Trigonal RbAuCl2 from first principles

This crystal was built from RbAgBr2 (P-3m1; itself a randomly generated crystal) by replacing Br by Cl, then replacing Ag by Au.

VASP relaxed the cell in PBE, with PBE PAW potentials (Cl, Rb_sv, Au), a 520 eV cutoff, Gaussian smearing of 0.02 eV. That geometry also served for the hybrid HSE06@PBE (GPAW) and r2SCAN (Quantum ESPRESSO). A copy was also relaxed with the machine-learned potential PET-OMat-S.

Computing times, on virtual CPUs of a shared server
Method | k-points | One run
PBE (VASP) | 8×8×4 | not given
r2SCAN (Quantum ESPRESSO) | 8×8×4 | 4.5 min on 1 CPU
HSE06@PBE (GPAW) | 5×5×2 | not given
PET-OMat-S | n/a | under 1 s on 1 CPU
One run is the wall time to compute the 4-atom cell from scratch, at fixed geometry with those k-points, plus any analysis of its bands, orbitals and charges, which differs between methods.

A machine-learned potential finds that this structure, once disturbed, distorts and gains at least 317 meV per atom.

The crystal is trigonal (P-3m1). Its primitive cell in fractional coordinates:
a, b, c = 4.304, 4.304, 7.127 Å; α, β, γ = 90°, 90°, 120°
Cl 0.3333 0.6667 0.6964
Cl 0.6667 0.3333 0.3036
Rb 0 0 0
Au 0 0 0.5

Band gap (eV): PBE gives 1.10, HSE06@PBE gives 2.27, r2SCAN gives 1.33
Formation energy (eV/atom): PBE gives −0.818, PET-OMat-S gives −0.941
Volume per atom (Å³): PBE gives 28.58, PET-OMat-S gives 28.65
Harmonic-mean electron mass (m_e): PBE gives 0.408, r2SCAN gives 0.413
Harmonic-mean hole mass (m_e): PBE gives 1.46, r2SCAN gives 1.53
Highest TO phonon at Γ (cm⁻¹): PBE gives 167, PET-OMat-S gives 169

In PBE the gap is indirect; the valence edge is mainly Au d and Cl p.

At 0 K, PBE finds it unstable, with imaginary vibration at the zone centre (down to 64i cm⁻¹).